Relaxed crystal structures

AgGa32SiBi16P15 (P2), no spin, relaxed in r2SCAN+rVV10:
{"group": "P2", "cell": {"a": 11.798, "b": 11.642, "c": 11.799, "beta": 89.96}, "sites": [["Ag", "1a", 0, 0.2316, 0], ["Si", "1d", 0.5, 0.5001, 0.5], ["P", "1a", 0, 0.504, 0], ["P", "1b", 0, 0.4991, 0.5], ["P", "1c", 0.5, 0.4993, 0], ["P", "2e", 0.0019, 0.2494, 0.2523], ["P", "2e", 0.4995, 0.2468, 0.248], ["P", "2e", 0.2528, -0.0038, 0.2524], ["P", "2e", 0.2506, 0.0006, 0.7483], ["P", "2e", 0.2521, 0.7502, -0.0005], ["P", "2e", 0.2471, 0.7519, 0.5], ["Bi", "1a", 0, -0.0151, 0], ["Bi", "1b", 0, 0.0017, 0.5], ["Bi", "1c", 0.5, -0.001, 0], ["Bi", "1d", 0.5, -0.0009, 0.5], ["Bi", "2e", 0.0003, 0.7487, 0.2501], ["Bi", "2e", 0.4983, 0.7476, 0.2522], ["Bi", "2e", 0.2492, 0.504, 0.2505], ["Bi", "2e", 0.255, 0.5009, 0.7462], ["Bi", "2e", 0.2546, 0.2505, 0.0005], ["Bi", "2e", 0.2516, 0.2511, 0.5021], ["Ga", "2e", 0.1296, 0.1193, 0.1529], ["Ga", "2e", 0.624, 0.1223, 0.1491], ["Ga", "2e", 0.1253, 0.1256, 0.6475], ["Ga", "2e", 0.6254, 0.125, 0.6474], ["Ga", "2e", 0.3539, 0.8734, 0.1254], ["Ga", "2e", 0.8459, 0.8712, 0.1303], ["Ga", "2e", 0.3516, 0.8736, 0.6249], ["Ga", "2e", 0.8535, 0.8753, 0.6237], ["Ga", "2e", 0.3724, 0.6251, 0.4042], ["Ga", "2e", 0.8756, 0.6246, 0.3996], ["Ga", "2e", 0.3765, 0.6252, 0.8987], ["Ga", "2e", 0.8738, 0.6263, 0.9003], ["Ga", "2e", 0.1037, 0.3754, 0.3758], ["Ga", "2e", 0.5946, 0.3722, 0.3746], ["Ga", "2e", 0.1038, 0.3839, 0.8684], ["Ga", "2e", 0.6006, 0.3781, 0.871]]}

Ga32SiBi16P15 (P-4), no spin, relaxed in r2SCAN+rVV10:
{"group": "P-4", "cell": {"a": 11.767, "c": 11.587}, "sites": [["Si", "1d", 0.5, 0.5, 0.5], ["P", "1b", 0, 0, 0.5], ["P", "2g", 0, 0.5, 0.4999], ["P", "4h", 0.2503, 0.0004, 0.2501], ["P", "4h", 0.2473, 0.5002, 0.2473], ["P", "4h", 0.2498, 0.2499, 0], ["Bi", "1a", 0, 0, 0], ["Bi", "1c", 0.5, 0.5, 0], ["Bi", "2g", 0, 0.5, -0.002], ["Bi", "4h", 0.2494, 0.0003, 0.7492], ["Bi", "4h", 0.2512, 0.4984, 0.7486], ["Bi", "4h", 0.2502, 0.2504, 0.502], ["Ga", "4h", 0.1489, 0.1252, 0.1253], ["Ga", "4h", 0.6486, 0.1255, 0.1257], ["Ga", "4h", 0.147, 0.6254, 0.1234], ["Ga", "4h", 0.6487, 0.6255, 0.1255], ["Ga", "4h", 0.4033, 0.3726, 0.626], ["Ga", "4h", 0.8978, 0.3751, 0.6247], ["Ga", "4h", 0.3986, 0.8745, 0.6247], ["Ga", "4h", 0.8999, 0.8745, 0.6243]]}

Ga32P32O (Cm), no spin, relaxed in r2SCAN+rVV10:
{"group": "Cm", "cell": {"a": 15.493, "b": 15.373, "c": 10.893, "beta": 89.45}, "sites": [["O", "2a", 0.0893, 0, 0.0223], ["Ga", "2a", -0.023, 0, -0.0265], ["Ga", "2a", 0.2666, 0, 0.0064], ["Ga", "2a", 0.5063, 0, -0.0014], ["Ga", "2a", 0.75, 0, -0.0008], ["Ga", "2a", -0.0001, 0, 0.5002], ["Ga", "2a", 0.2509, 0, 0.5027], ["Ga", "2a", 0.5008, 0, 0.5009], ["Ga", "2a", 0.7493, 0, 0.4978], ["Ga", "4b", -0.0012, 0.2494, -0.0005], ["Ga", "4b", 0.25, 0.2494, 0], ["Ga", "4b", 0.0013, 0.2494, 0.5016], ["Ga", "4b", 0.25, 0.2495, 0.5], ["Ga", "4b", 0.1283, 0.1265, 0.255], ["Ga", "4b", 0.378, 0.1257, 0.2526], ["Ga", "4b", 0.6258, 0.126, 0.2488], ["Ga", "4b", 0.8759, 0.1261, 0.2504], ["Ga", "4b", 0.1243, 0.1231, 0.7534], ["Ga", "4b", 0.3744, 0.1249, 0.7513], ["Ga", "4b", 0.6247, 0.1256, 0.7497], ["Ga", "4b", 0.8705, 0.1277, 0.7428], ["P", "2a", 0.1484, 0, 0.1395], ["P", "2a", 0.3871, 0, 0.1297], ["P", "2a", 0.6275, 0, 0.1251], ["P", "2a", 0.8725, 0, 0.1266], ["P", "2a", 0.1244, 0, 0.6252], ["P", "2a", 0.3754, 0, 0.626], ["P", "2a", 0.6251, 0, 0.6249], ["P", "2a", 0.8731, 0, 0.6222], ["P", "4b", 0.1241, 0.2486, 0.1237], ["P", "4b", 0.3744, 0.2495, 0.125], ["P", "4b", 0.1256, 0.2484, 0.6264], ["P", "4b", 0.3739, 0.2478, 0.6217], ["P", "4b", 0.0005, 0.125, 0.3748], ["P", "4b", 0.2523, 0.1249, 0.377], ["P", "4b", 0.502, 0.1257, 0.3765], ["P", "4b", 0.7499, 0.1258, 0.3739], ["P", "4b", -0.0071, 0.1293, 0.8651], ["P", "4b", 0.25, 0.1231, 0.8779], ["P", "4b", 0.4998, 0.1252, 0.8745], ["P", "4b", 0.7488, 0.1255, 0.8742]]}
